Relaxed structures from a DFT study of an O vacancy near the interface of amorphous La2O3 on amorphous SiO2

They can include metastable forms and reference structures, such as a clean host or a free molecule. Learned potentials proposed many of the starting structures, and made any amorphous part.

A reaction's end (H2La36O123Si35), relaxed in r2SCAN:
196
Lattice="11 0 0 0 11 0 0 0 26.0342" pbc="T T T"
Si 1.355 3.891 0.059
La 4.908 10.441 0.051
O 5.712 8.086 0.267
O 0.926 8.201 0.331
La 1.335 0.858 0.464
O 7.407 10.825 0.568
O 9.967 0.439 0.798
La 8.711 2.985 0.759
O 2.726 3.349 0.819
O 0.111 3.291 0.905
La 10.315 6.441 0.881
O 3.019 10.431 1.074
La 2.801 7.047 1.37
O 6.08 3.287 1.525
O 8.781 4.975 2.17
O 5.385 10.565 2.429
La 7.242 8.991 2.488
O 0.9 6.098 2.57
O 9.51 8.289 2.562
O 8.583 2.031 2.838
La 6.461 5.342 2.769
O 1.275 0.892 2.917
O 4.105 5.752 2.912
La 10.039 0.032 3.269
La 2.723 3.849 3.298
La 6.321 1.571 3.4
O 2.701 8.291 3.384
La 3.146 10.604 3.465
O 6.39 7.499 4.047
O 4.006 2.179 4.08
La 9.625 3.898 4.202
La 0.183 7.551 4.204
O 7.918 10.245 4.396
O 6.941 4.055 4.517
O 0.999 3.654 4.84
O 0.291 9.836 4.915
O 10.116 1.645 5.022
La 4.008 7.161 4.96
O 3.587 4.93 5.58
O 10.011 5.778 5.616
O 6.317 1.445 5.722
La 1.265 1.491 5.717
O 3.012 10.631 5.944
O 1.802 7.337 6.092
La 7.411 8.521 6.108
La 5.334 3.493 6.192
La 8.438 0.973 6.434
La 1.46 5.085 6.755
O 5.248 8.173 6.887
La 1.257 9.417 7.03
O 8.745 3.073 7.569
O 1.565 2.724 7.67
O 7.354 10.294 7.678
La 4.811 10.527 7.704
O 10.579 0.246 7.767
La 8.838 5.602 7.785
O 8.947 7.945 7.793
O 6.286 4.961 8.03
O 5.039 2.023 8.27
O 10.941 5.144 8.594
O 2.717 10.015 8.621
O 2.917 5.302 8.847
La 4.81 6.743 9.05
La 10.601 2.663 9.1
La 9.322 9.839 9.192
La 7.039 2.983 9.257
La 3.184 2.859 9.389
O 5.035 9.081 9.841
H 6.549 0.253 10.093
O 8.885 1.355 10.087
O 8.55 4.615 10.101
La 1.175 5.885 10.473
O 0.203 8.751 10.513
H 6.017 0.485 10.574
O 1.174 3.537 10.709
La 2.585 9.689 10.81
O 2.713 1.115 10.968
O 6.082 6.59 11.119
O 3.102 7.21 11.091
O 8.463 9.792 11.429
O 4.161 3.833 11.526
O 6.634 2.666 11.596
La 6.317 8.871 11.661
La 7.989 5.316 12.128
La 8.493 1.152 12.276
Si 5.388 3.25 12.443
La 2.073 2.488 12.61
O 10.638 6.235 12.638
La 10.245 8.733 12.676
La 4.202 6.127 12.796
O 0.005 1.458 12.969
O 1.505 9.606 13.075
O 1.916 5.018 13.164
O 4.686 2.06 13.327
O 8.86 3.371 13.264
O 5.921 4.526 13.282
O 8.133 7.583 13.343
Si 4.92 0.38 13.464
Si 0.565 5.615 13.823
O 5.629 7.788 13.864
O 9.577 10.663 14.049
O 3.437 0.113 14.213
Si 10.66 0.792 14.42
Si 2.124 10.187 14.435
O 6.166 0.376 14.617
Si 7.083 7.754 14.578
Si 9.476 3.494 14.74
O 10.755 4.518 14.719
O 0.983 6.851 14.864
O 1.011 0.182 15.136
O 9.995 2.041 15.287
O 3.538 6.349 15.412
O 2.56 8.91 15.359
O 7.351 9.13 15.407
O 8.29 4.086 15.702
O 7.345 6.561 15.659
Si 2.248 7.377 15.725
Si 6.713 10.529 15.885
O 5.636 4.712 16.217
Si 7.229 5.12 16.359
Si 4.232 5.399 16.598
O 7.827 0.366 16.722
O 3.088 4.304 16.945
O 5.449 10.251 16.87
O 2.087 7.335 17.339
O 0.962 2.881 17.738
O 4.471 6.397 17.853
Si 8.282 1.149 18.05
O 7.607 5.173 17.952
O 9.892 1.329 18.141
O 7.568 2.598 18.169
Si 2.371 3.535 18.175
Si 3.331 7.429 18.394
Si 5.189 9.888 18.412
O 3.921 8.907 18.511
O 3.405 2.384 18.627
Si 10.75 2.551 18.768
O 9.759 3.833 18.921
Si 8.136 3.949 18.873
O 6.534 9.179 19.026
O 4.832 0.232 19.248
O 7.846 0.381 19.397
O 1.958 4.542 19.387
Si 3.764 1.308 19.777
O 2.852 6.947 19.835
Si 7.595 9.924 20.006
O 0.373 2.182 20.229
O 9.042 9.217 20.229
O 2.427 0.534 20.26
O 7.601 4.07 20.396
Si 2.508 5.537 20.532
O 4.398 2.166 21.003
Si 1.104 1.006 21.083
O 3.852 4.828 21.081
O 0.323 8.207 21.204
O 0.042 10.803 21.173
Si 10.25 9.411 21.318
O 6.806 10.093 21.4
O 1.49 5.933 21.74
Si 4.392 3.533 21.863
Si 7.446 3.82 21.977
O 2.857 8.097 22.247
Si 1.332 7.486 22.252
O 5.872 3.855 22.383
O 1.641 1.532 22.519
O 8.02 2.37 22.462
O 8.143 5.011 22.8
O 9.531 9.4 22.756
Si 6.294 10.088 22.897
O 4.74 9.696 23.117
O 3.486 3.337 23.193
Si 3.865 8.365 23.463
O 6.377 0.561 23.559
Si 2.453 2.18 23.768
O 4.911 7.192 23.815
O 0.812 7.769 23.754
O 7.16 9.039 23.77
Si 7.566 1.651 23.858
O 8.974 7.126 24.034
Si 8.743 8.703 23.954
Si 8.303 5.66 24.271
O 8.802 0.84 24.542
O 1.349 2.965 24.683
O 0.965 10.344 24.731
O 3.376 1.323 24.783
O 3.032 8.652 24.838
O 7.003 2.708 24.908
Si 1.326 8.826 24.945
O 6.856 5.924 25
O 9.22 4.875 25.292
Si 5.522 6.82 25.302
O 9.192 9.308 25.381
La 4.87 3.5 25.68
O 1.364 5.467 25.905
Si 8.839 10.835 25.867
O 4.526 5.773 26.016

A reaction's end (H2La36O123Si35), relaxed in r2SCAN:
196
Lattice="11 0 0 0 11 0 0 0 26.0342" pbc="T T T"
O 4.553 5.778 0.001
Si 1.366 3.899 0.052
La 4.904 10.451 0.07
O 5.725 8.096 0.274
O 0.954 8.212 0.34
La 1.338 0.871 0.466
O 7.408 10.839 0.582
O 9.971 0.442 0.804
La 8.732 2.994 0.766
O 2.737 3.352 0.808
O 0.127 3.3 0.907
La 10.331 6.449 0.876
O 3.02 10.46 1.099
La 2.821 7.05 1.381
O 6.08 3.289 1.511
O 8.8 4.977 2.176
O 5.38 10.574 2.438
O 9.505 8.283 2.538
La 7.246 9 2.479
O 0.927 6.115 2.559
La 6.459 5.361 2.724
O 8.588 2.044 2.842
O 1.284 0.911 2.919
O 4.103 5.733 2.921
La 10.052 0.036 3.275
La 2.7 3.832 3.302
La 6.319 1.59 3.374
O 2.771 8.31 3.383
La 3.138 10.627 3.49
O 6.392 7.5 4.022
O 3.998 2.157 4.07
La 9.585 3.897 4.233
La 0.169 7.548 4.189
O 7.938 10.237 4.398
O 6.919 4.098 4.49
O 0.968 3.663 4.843
O 0.328 9.82 4.883
O 10.108 1.625 5.028
La 4.025 7.14 4.954
O 3.565 4.908 5.573
O 9.982 5.809 5.614
O 6.371 1.507 5.685
La 1.254 1.484 5.757
O 1.793 7.317 6.019
La 7.452 8.507 6.077
O 2.959 10.702 6.091
La 5.34 3.517 6.173
La 8.436 0.979 6.436
La 1.442 5.099 6.733
O 5.303 8.169 6.883
La 1.248 9.35 7.048
O 8.783 3.112 7.527
O 7.346 10.279 7.622
O 1.571 2.756 7.684
O 10.651 0.254 7.794
La 8.836 5.638 7.792
O 9.013 7.981 7.779
La 4.845 10.469 7.769
O 6.266 4.968 8.017
O 5.057 1.99 8.271
O 10.944 5.18 8.59
O 2.882 9.275 8.583
O 2.913 5.367 8.844
La 10.604 2.687 9.094
La 4.74 6.889 9.057
La 7.042 3.005 9.202
La 9.291 9.869 9.192
La 3.227 2.941 9.344
O 5.211 9.261 9.903
O 8.84 1.355 10.029
O 8.577 4.626 10.084
La 1.175 5.913 10.454
O 0.195 8.794 10.521
O 1.193 3.556 10.679
O 2.734 1.089 10.835
La 2.534 9.655 10.782
O 6.078 6.634 11.124
O 3.126 7.252 11.113
O 8.488 9.816 11.439
O 6.642 2.749 11.527
O 4.14 3.856 11.518
La 6.343 8.9 11.754
La 7.979 5.323 12.097
La 8.456 1.171 12.234
H 6.036 0.364 12.314
Si 5.39 3.272 12.395
La 2.086 2.478 12.542
O 10.661 6.263 12.608
La 10.25 8.765 12.687
H 4.476 10.071 12.712
La 4.208 6.142 12.814
O 0.039 1.472 12.959
O 1.517 9.655 13.055
O 4.695 2.041 13.242
O 1.905 4.999 13.184
O 8.848 3.389 13.258
O 5.905 4.517 13.283
O 8.16 7.582 13.363
Si 4.883 0.395 13.468
Si 0.559 5.64 13.814
O 5.663 7.735 13.935
O 9.536 10.72 14.019
O 3.354 0.286 14.209
Si 10.647 0.819 14.403
Si 2.115 10.245 14.422
O 6.022 0.157 14.628
Si 7.127 7.713 14.617
Si 9.461 3.518 14.736
O 10.695 4.598 14.728
O 0.998 6.904 14.825
O 0.954 0.153 15.151
O 10.019 2.079 15.272
O 2.613 8.954 15.306
O 3.526 6.368 15.417
O 7.399 9.079 15.467
O 8.255 4.028 15.722
O 7.416 6.519 15.681
Si 2.258 7.43 15.695
Si 6.678 10.441 15.92
O 5.617 4.741 16.232
Si 7.224 5.09 16.38
O 7.759 0.411 16.648
Si 4.214 5.429 16.614
O 3.074 4.334 16.978
O 5.47 10.144 16.956
O 2.07 7.41 17.308
O 0.956 2.875 17.727
O 4.44 6.441 17.86
Si 8.26 1.135 17.998
O 7.588 5.143 17.974
O 9.87 1.325 18.074
O 7.537 2.57 18.197
Si 2.364 3.518 18.182
Si 3.28 7.45 18.404
Si 5.178 9.848 18.506
O 3.405 2.357 18.598
O 3.874 8.918 18.612
Si 10.733 2.525 18.739
O 9.742 3.804 18.919
Si 8.121 3.92 18.892
O 6.487 9.115 19.162
O 4.851 0.234 19.282
O 7.861 0.298 19.308
O 1.95 4.473 19.435
Si 3.769 1.313 19.777
O 2.751 6.92 19.808
Si 7.606 9.905 20.038
O 0.342 2.132 20.197
O 2.437 0.537 20.266
O 9.042 9.183 20.268
O 7.594 4.05 20.415
Si 2.485 5.515 20.545
O 4.394 2.2 20.986
Si 1.1 0.992 21.075
O 3.865 4.865 21.082
O 0.322 8.174 21.228
O 0.062 10.769 21.172
Si 10.261 9.387 21.342
O 6.881 10.219 21.442
O 1.485 5.902 21.771
Si 4.386 3.558 21.861
Si 7.437 3.807 21.996
O 2.867 8.063 22.247
Si 1.338 7.46 22.273
O 5.863 3.863 22.404
O 1.621 1.544 22.507
O 7.991 2.346 22.47
O 8.149 4.992 22.813
O 9.559 9.407 22.786
Si 6.306 10.107 22.912
O 4.755 9.682 23.061
O 3.465 3.351 23.178
Si 3.879 8.364 23.453
O 6.353 0.556 23.636
Si 2.441 2.188 23.756
O 4.92 7.194 23.827
O 0.832 7.764 23.775
O 7.167 9.033 23.759
Si 7.559 1.647 23.882
O 8.985 7.125 24.027
Si 8.749 8.703 23.964
Si 8.315 5.66 24.276
O 8.802 0.833 24.548
O 1.341 2.971 24.677
O 0.967 10.349 24.737
O 3.368 1.33 24.765
O 3.054 8.684 24.827
O 7.021 2.727 24.92
O 6.873 5.934 25.01
Si 1.345 8.836 24.952
O 9.238 4.883 25.296
Si 5.537 6.828 25.312
O 9.179 9.302 25.401
La 4.872 3.502 25.666
O 1.379 5.474 25.896
Si 8.839 10.836 25.879

A reaction's end (H2La36O123Si35), relaxed in r2SCAN:
196
Lattice="11 0 0 0 11 0 0 0 26.0342" pbc="T T T"
Si 1.364 3.891 0.047
O 4.558 5.776 0.005
La 4.904 10.453 0.06
O 5.714 8.101 0.272
O 0.931 8.206 0.336
La 1.336 0.864 0.473
O 7.41 10.82 0.572
O 9.971 0.434 0.807
La 8.726 2.988 0.763
O 2.733 3.346 0.807
O 0.121 3.293 0.898
La 10.324 6.441 0.873
O 3.019 10.443 1.095
La 2.813 7.059 1.373
O 6.069 3.292 1.515
O 8.791 4.966 2.173
O 5.381 10.579 2.435
O 9.491 8.27 2.535
La 7.234 8.998 2.49
O 0.921 6.113 2.554
La 6.452 5.364 2.729
O 8.572 2.034 2.841
O 1.272 0.89 2.924
O 4.097 5.744 2.915
La 10.036 0.024 3.271
La 2.702 3.85 3.292
La 6.302 1.6 3.377
O 2.75 8.303 3.383
La 3.146 10.611 3.479
O 6.376 7.497 4.034
O 3.967 2.152 4.079
La 9.576 3.89 4.225
La 0.153 7.535 4.19
O 7.932 10.217 4.412
O 6.898 4.094 4.492
O 0.959 3.674 4.817
O 0.29 9.806 4.884
O 10.11 1.626 5.024
La 4.005 7.136 4.959
O 3.555 4.905 5.566
O 9.95 5.795 5.617
La 1.273 1.491 5.694
O 6.361 1.501 5.681
O 1.77 7.315 6.035
O 2.957 10.677 6.049
La 7.433 8.48 6.097
La 5.327 3.504 6.186
La 8.43 0.948 6.424
La 1.424 5.086 6.732
O 5.276 8.141 6.895
La 1.227 9.372 7.035
O 1.555 2.725 7.648
O 8.748 3.061 7.559
O 7.333 10.265 7.632
O 10.598 0.216 7.802
La 8.803 5.588 7.804
O 8.946 7.931 7.829
La 4.825 10.455 7.765
O 6.24 4.926 8.039
O 5.043 1.955 8.271
O 10.912 5.131 8.582
O 2.827 9.421 8.603
O 2.9 5.315 8.805
La 10.602 2.63 9.079
La 4.746 6.816 9.056
La 7.026 2.939 9.242
La 9.268 9.841 9.211
La 3.2 2.901 9.324
O 5.175 9.208 9.902
O 8.859 1.326 10.065
O 8.517 4.586 10.111
La 1.159 5.887 10.439
O 0.19 8.793 10.543
O 1.178 3.546 10.674
O 2.621 1.07 10.802
La 2.535 9.66 10.796
O 3.108 7.163 11.05
O 6.059 6.606 11.128
O 6.566 2.475 11.549
O 4.156 3.777 11.481
O 8.448 9.803 11.468
La 6.325 8.878 11.743
La 7.991 5.343 12.118
La 8.497 1.155 12.275
Si 5.376 3.166 12.392
La 2.06 2.456 12.525
O 10.675 6.239 12.598
La 10.253 8.751 12.705
La 4.224 6.054 12.771
O 10.986 1.515 12.984
H 3.36 8.494 13.066
O 1.462 9.703 13.11
O 5.953 4.444 13.192
O 1.92 4.977 13.177
O 4.626 2.038 13.316
O 8.812 3.39 13.262
O 8.209 7.558 13.388
Si 4.913 0.374 13.521
H 4 8.573 13.452
Si 0.568 5.609 13.804
O 5.717 7.624 13.931
O 9.586 10.695 14.06
O 3.442 0.1 14.293
Si 10.645 0.845 14.436
Si 2.082 10.243 14.492
Si 7.164 7.728 14.627
O 6.161 0.446 14.671
Si 9.44 3.523 14.734
O 10.713 4.55 14.701
O 0.969 6.857 14.843
O 0.997 0.275 15.172
O 9.955 2.077 15.296
O 3.511 6.403 15.408
O 2.432 8.96 15.442
O 7.363 9.171 15.351
O 8.267 4.103 15.714
Si 2.201 7.398 15.742
O 7.476 6.618 15.774
Si 6.729 10.547 15.892
O 5.646 4.811 16.169
Si 7.246 5.155 16.394
Si 4.231 5.457 16.582
O 7.857 0.352 16.738
O 3.115 4.336 16.942
O 5.475 10.225 16.874
O 2.063 7.32 17.36
O 0.969 2.922 17.735
O 4.474 6.442 17.845
O 7.581 5.156 17.993
Si 8.309 1.141 18.061
O 9.917 1.338 18.145
O 7.579 2.582 18.182
Si 2.388 3.562 18.165
Si 3.319 7.45 18.399
Si 5.19 9.89 18.417
O 3.9 8.935 18.508
O 3.41 2.396 18.611
Si 10.766 2.569 18.768
O 9.758 3.837 18.935
Si 8.134 3.932 18.895
O 6.523 9.177 19.052
O 4.845 0.25 19.232
O 7.878 0.367 19.405
O 1.986 4.561 19.387
Si 3.771 1.321 19.761
O 2.871 6.965 19.848
Si 7.598 9.919 20.02
O 2.439 0.541 20.247
O 0.394 2.195 20.225
O 9.037 9.197 20.247
O 7.595 4.045 20.415
Si 2.529 5.552 20.54
O 4.404 2.18 20.988
Si 1.113 1.005 21.071
O 3.872 4.844 21.093
O 0.046 10.805 21.145
O 0.333 8.21 21.21
Si 10.257 9.413 21.319
O 6.812 10.117 21.412
O 1.504 5.94 21.745
Si 4.395 3.536 21.864
Si 7.445 3.808 21.997
Si 1.341 7.491 22.259
O 2.864 8.106 22.257
O 5.872 3.842 22.408
O 1.645 1.514 22.515
O 8.024 2.36 22.478
O 8.142 5.007 22.806
O 9.553 9.419 22.764
Si 6.304 10.088 22.909
O 4.752 9.694 23.13
O 3.478 3.331 23.185
Si 3.871 8.368 23.474
O 6.384 0.554 23.588
Si 2.453 2.169 23.763
O 4.91 7.189 23.828
O 0.82 7.774 23.761
O 7.175 9.028 23.762
Si 7.574 1.646 23.875
O 8.999 7.127 24.016
Si 8.761 8.704 23.951
Si 8.317 5.669 24.269
O 8.813 0.838 24.554
O 1.349 2.957 24.676
O 0.971 10.35 24.738
O 3.38 1.319 24.78
O 3.039 8.661 24.849
O 7.013 2.709 24.921
O 6.879 5.951 25.007
Si 1.332 8.832 24.951
O 9.23 4.879 25.29
Si 5.536 6.83 25.312
O 9.198 9.303 25.384
La 4.87 3.502 25.665
O 1.377 5.466 25.891
Si 8.844 10.829 25.875

A reaction's end (H2La36O123Si35), relaxed in r2SCAN:
196
Lattice="11 0 0 0 11 0 0 0 26.0342" pbc="T T T"
La 4.888 10.458 0.041
Si 1.32 3.885 0.082
O 5.664 8.107 0.259
O 0.886 8.206 0.294
La 1.299 0.832 0.46
O 7.369 10.82 0.561
O 9.927 0.436 0.828
La 8.684 2.99 0.81
O 2.694 3.347 0.84
O 0.077 3.255 0.91
La 10.285 6.471 0.94
O 2.993 10.378 1.059
La 2.765 7.107 1.367
O 5.974 3.318 1.585
O 8.75 4.974 2.208
O 5.355 10.608 2.434
La 7.217 9.04 2.521
O 0.86 6.135 2.609
O 9.51 8.35 2.627
La 6.424 5.383 2.815
O 1.211 0.815 2.876
O 8.503 2.017 2.887
O 4.088 5.847 2.894
La 10.013 0.024 3.293
La 2.737 3.955 3.292
La 6.24 1.63 3.448
O 2.6 8.303 3.4
La 3.129 10.584 3.444
O 6.356 7.534 4.051
O 3.76 2.129 4.184
La 9.62 3.934 4.234
La 0.196 7.591 4.289
O 7.897 10.249 4.426
O 6.812 4.034 4.53
O 0.995 3.723 4.792
O 10.158 1.688 5.021
La 3.971 7.264 5.003
O 0.301 9.889 5.036
O 3.606 5.003 5.542
La 1.357 1.542 5.553
O 9.898 5.827 5.603
O 6.23 1.444 5.749
O 3.17 10.342 5.899
La 7.439 8.439 6.121
O 1.776 7.399 6.223
La 5.286 3.529 6.292
La 8.404 0.97 6.374
La 1.524 5.058 6.793
O 5.282 8.084 6.917
La 1.349 9.57 7.105
O 1.582 2.641 7.547
O 8.681 3.038 7.572
O 7.38 10.271 7.596
La 4.901 10.53 7.652
O 10.514 0.256 7.795
La 8.826 5.562 7.838
O 8.854 7.881 7.894
O 6.3 4.939 8.019
O 5.107 1.982 8.328
O 10.943 4.994 8.573
O 2.957 5.137 8.726
O 2.75 10.77 8.677
La 10.583 2.522 8.955
La 4.787 6.637 8.997
La 9.258 9.841 9.19
La 7.016 2.967 9.341
La 3.093 2.291 9.396
O 4.981 9.168 9.778
O 8.814 1.368 10.07
O 8.48 4.643 10.154
La 1.282 5.612 10.419
O 0.195 8.93 10.439
O 1.186 3.27 10.66
O 3.057 7.052 10.824
La 2.626 9.639 10.783
O 6.085 6.64 11.074
O 2.869 0.965 11.335
O 8.43 9.857 11.447
O 4.096 3.724 11.471
La 6.274 8.844 11.63
O 6.516 2.47 11.678
La 8.011 5.387 12.165
La 8.529 1.16 12.274
H 5.236 0.089 12.385
Si 5.33 3.281 12.425
H 4.098 8.829 12.444
O 10.64 6.249 12.584
La 10.285 8.774 12.6
La 2.038 2.516 12.677
La 4.189 6.306 12.729
O 10.966 1.457 12.951
O 5.893 4.606 13.147
O 1.918 5.055 13.073
O 1.521 9.623 13.053
O 8.819 3.395 13.287
O 8.245 7.626 13.357
O 4.655 2.241 13.561
Si 4.89 0.638 13.711
Si 0.569 5.634 13.761
O 5.767 7.686 13.932
O 9.612 10.638 14.084
O 3.518 0.054 14.296
Si 10.678 0.788 14.412
Si 2.147 10.167 14.414
O 6.232 0.345 14.594
Si 7.215 7.749 14.608
Si 9.5 3.496 14.735
O 10.796 4.5 14.65
O 0.993 6.841 14.83
O 1.079 0.233 15.085
O 10.029 2.045 15.28
O 3.543 6.347 15.378
O 2.538 8.904 15.366
O 7.423 9.139 15.444
O 7.546 6.579 15.698
Si 2.248 7.36 15.706
O 8.361 4.08 15.757
Si 6.785 10.528 15.907
O 5.714 4.783 16.165
Si 7.312 5.148 16.381
Si 4.285 5.418 16.551
O 7.872 0.421 16.705
O 3.175 4.288 16.918
O 5.499 10.304 16.868
O 2.099 7.305 17.322
O 0.987 2.922 17.718
O 4.508 6.419 17.807
O 7.627 5.19 17.987
Si 8.317 1.179 18.055
O 9.925 1.36 18.147
Si 2.411 3.555 18.146
O 7.594 2.62 18.197
Si 3.358 7.435 18.356
O 3.927 8.927 18.436
Si 5.197 9.907 18.4
O 3.406 2.382 18.629
Si 10.786 2.587 18.762
O 9.788 3.861 18.933
Si 8.165 3.969 18.904
O 6.528 9.19 19.031
O 4.827 0.237 19.246
O 2.002 4.587 19.335
O 7.862 0.382 19.375
Si 3.759 1.311 19.785
O 2.922 6.97 19.816
Si 7.591 9.941 20.008
O 0.415 2.213 20.218
O 9.031 9.227 20.24
O 2.428 0.531 20.273
O 7.635 4.082 20.428
Si 2.539 5.563 20.503
O 4.394 2.169 21.009
Si 1.104 1.022 21.087
O 3.854 4.83 21.081
O 0.332 8.245 21.174
O 0.016 10.839 21.17
Si 10.245 9.433 21.319
O 6.8 10.143 21.396
O 1.495 5.962 21.686
Si 4.387 3.537 21.87
Si 7.447 3.833 22.006
Si 1.335 7.507 22.216
O 2.857 8.122 22.219
O 5.868 3.862 22.387
O 1.631 1.545 22.526
O 8.011 2.384 22.5
O 8.13 5.02 22.842
O 9.541 9.396 22.762
Si 6.287 10.112 22.894
O 4.733 9.716 23.106
O 3.478 3.343 23.199
Si 3.855 8.384 23.444
O 6.363 0.575 23.578
O 0.805 7.766 23.718
O 7.155 9.053 23.75
Si 2.438 2.194 23.779
O 4.902 7.212 23.797
Si 7.547 1.667 23.893
Si 8.734 8.711 23.958
O 8.954 7.134 24.061
Si 8.277 5.674 24.313
O 8.787 0.855 24.566
O 1.335 2.984 24.689
O 0.936 10.345 24.702
O 3.354 1.332 24.795
O 3.008 8.663 24.811
Si 1.302 8.827 24.912
O 6.974 2.712 24.953
O 6.82 5.938 25.023
O 9.181 4.894 25.348
Si 5.481 6.838 25.298
O 9.172 9.319 25.386
La 4.83 3.526 25.702
Si 8.809 10.839 25.881
O 1.315 5.465 25.959
O 4.463 5.799 25.989

A reaction's end (La36O123Si35), relaxed in r2SCAN:
194
Lattice="11 0 0 0 11 0 0 0 26.0342" pbc="T T T"
O 4.538 5.786 0.003
Si 1.361 3.898 0.06
La 4.897 10.459 0.063
O 5.713 8.102 0.277
O 0.929 8.21 0.336
La 1.332 0.868 0.478
O 7.402 10.838 0.567
O 9.962 0.451 0.809
La 8.718 2.993 0.767
O 2.731 3.355 0.82
O 0.117 3.3 0.91
La 10.32 6.447 0.876
O 3.013 10.445 1.101
La 2.807 7.063 1.381
O 6.078 3.3 1.521
O 8.79 4.979 2.176
O 5.377 10.587 2.437
O 9.493 8.285 2.545
La 7.236 9.009 2.482
O 0.915 6.118 2.562
La 6.456 5.371 2.741
O 8.577 2.047 2.848
O 1.274 0.901 2.929
O 4.098 5.75 2.924
La 10.037 0.04 3.28
La 2.706 3.852 3.305
La 6.309 1.6 3.387
O 2.742 8.312 3.391
La 3.143 10.624 3.487
O 6.383 7.51 4.028
O 3.979 2.16 4.079
La 9.591 3.906 4.224
La 0.162 7.553 4.195
O 7.926 10.244 4.4
O 6.914 4.105 4.506
O 0.968 3.681 4.837
O 0.29 9.821 4.899
O 10.111 1.642 5.032
La 4.011 7.149 4.962
O 3.563 4.918 5.587
O 9.97 5.803 5.628
La 1.266 1.5 5.728
O 6.358 1.51 5.695
O 1.779 7.328 6.04
La 7.445 8.506 6.085
O 2.953 10.694 6.063
La 5.34 3.522 6.197
La 8.434 0.981 6.435
La 1.427 5.105 6.744
O 5.289 8.165 6.878
La 1.236 9.376 7.051
O 8.756 3.087 7.574
O 7.348 10.285 7.625
O 1.562 2.752 7.67
O 10.615 0.243 7.809
La 8.815 5.614 7.812
O 8.963 7.957 7.815
La 4.837 10.471 7.762
O 6.25 4.953 8.044
O 5.051 1.982 8.286
O 10.924 5.165 8.604
O 2.847 9.398 8.609
O 2.9 5.365 8.85
La 10.608 2.659 9.101
La 4.762 6.858 9.057
La 9.27 9.861 9.207
La 3.211 2.932 9.342
La 7.032 2.971 9.257
O 5.228 9.205 9.851
O 8.86 1.349 10.073
O 8.525 4.614 10.121
La 1.175 5.917 10.46
O 0.184 8.792 10.543
O 1.181 3.572 10.688
O 2.631 1.102 10.81
La 2.524 9.677 10.808
O 6.062 6.619 11.138
O 3.134 7.256 11.119
O 4.16 3.806 11.504
O 8.454 9.819 11.462
O 6.588 2.535 11.571
La 6.323 8.892 11.733
La 7.989 5.345 12.135
La 8.499 1.161 12.281
Si 5.381 3.2 12.415
La 2.07 2.478 12.538
O 10.643 6.245 12.631
La 10.238 8.748 12.702
La 4.221 6.106 12.795
O 0.025 1.461 12.986
O 1.502 9.612 13.092
O 5.947 4.476 13.231
O 1.914 5.006 13.154
O 4.642 2.045 13.317
O 8.85 3.382 13.263
O 8.136 7.593 13.37
Si 4.894 0.369 13.488
Si 0.567 5.613 13.813
O 5.631 7.736 13.916
O 9.568 10.681 14.058
O 3.416 0.124 14.253
Si 10.66 0.799 14.436
Si 2.112 10.185 14.461
O 6.152 0.392 14.631
Si 7.09 7.748 14.614
Si 9.472 3.502 14.739
O 10.746 4.529 14.712
O 0.985 6.848 14.858
O 0.988 0.163 15.167
O 9.993 2.052 15.29
O 3.531 6.337 15.412
O 2.557 8.903 15.373
O 7.34 9.141 15.417
O 8.291 4.084 15.713
O 7.388 6.569 15.696
Si 2.245 7.367 15.727
Si 6.706 10.542 15.895
O 5.645 4.728 16.205
Si 7.239 5.122 16.375
Si 4.237 5.4 16.599
O 7.827 0.375 16.726
O 5.447 10.264 16.884
O 3.104 4.299 16.959
O 2.086 7.322 17.343
O 0.962 2.893 17.745
O 4.478 6.402 17.85
O 7.603 5.168 17.969
Si 8.285 1.149 18.058
O 9.895 1.333 18.145
O 7.567 2.595 18.188
Si 2.376 3.533 18.184
Si 3.332 7.427 18.395
Si 5.188 9.887 18.422
O 3.918 8.908 18.51
O 3.401 2.371 18.633
Si 10.753 2.554 18.776
O 9.758 3.832 18.939
Si 8.135 3.946 18.891
O 6.533 9.175 19.032
O 4.834 0.226 19.267
O 7.854 0.372 19.402
O 1.97 4.538 19.4
Si 3.763 1.303 19.788
O 2.86 6.947 19.838
Si 7.597 9.917 20.011
O 0.379 2.181 20.233
O 9.043 9.208 20.236
O 2.429 0.528 20.274
O 7.595 4.074 20.41
Si 2.517 5.54 20.541
O 4.397 2.169 21.009
Si 1.103 1.003 21.091
O 3.862 4.835 21.093
O 0.33 8.209 21.21
O 0.038 10.804 21.175
Si 10.251 9.409 21.323
O 6.809 10.089 21.406
O 1.498 5.938 21.748
Si 4.392 3.534 21.872
Si 7.445 3.827 21.991
Si 1.339 7.491 22.259
O 2.864 8.103 22.254
O 5.872 3.849 22.401
O 1.638 1.528 22.528
O 8.03 2.382 22.474
O 8.133 5.027 22.808
O 9.536 9.401 22.762
Si 6.3 10.093 22.904
O 4.746 9.703 23.126
O 3.481 3.336 23.198
Si 3.869 8.374 23.472
O 6.385 0.568 23.559
Si 2.451 2.178 23.775
O 4.912 7.199 23.829
O 0.818 7.779 23.761
O 7.165 9.044 23.777
Si 7.571 1.659 23.865
Si 8.748 8.71 23.963
O 8.981 7.133 24.051
Si 8.304 5.669 24.28
O 8.808 0.848 24.547
O 1.348 2.964 24.689
O 0.967 10.354 24.741
O 3.377 1.323 24.79
O 3.036 8.668 24.846
O 7.004 2.713 24.916
O 6.862 5.938 25.017
Si 1.329 8.837 24.952
O 9.222 4.876 25.293
Si 5.526 6.834 25.316
O 9.195 9.319 25.389
La 4.87 3.511 25.676
O 1.37 5.473 25.9
Si 8.838 10.845 25.873
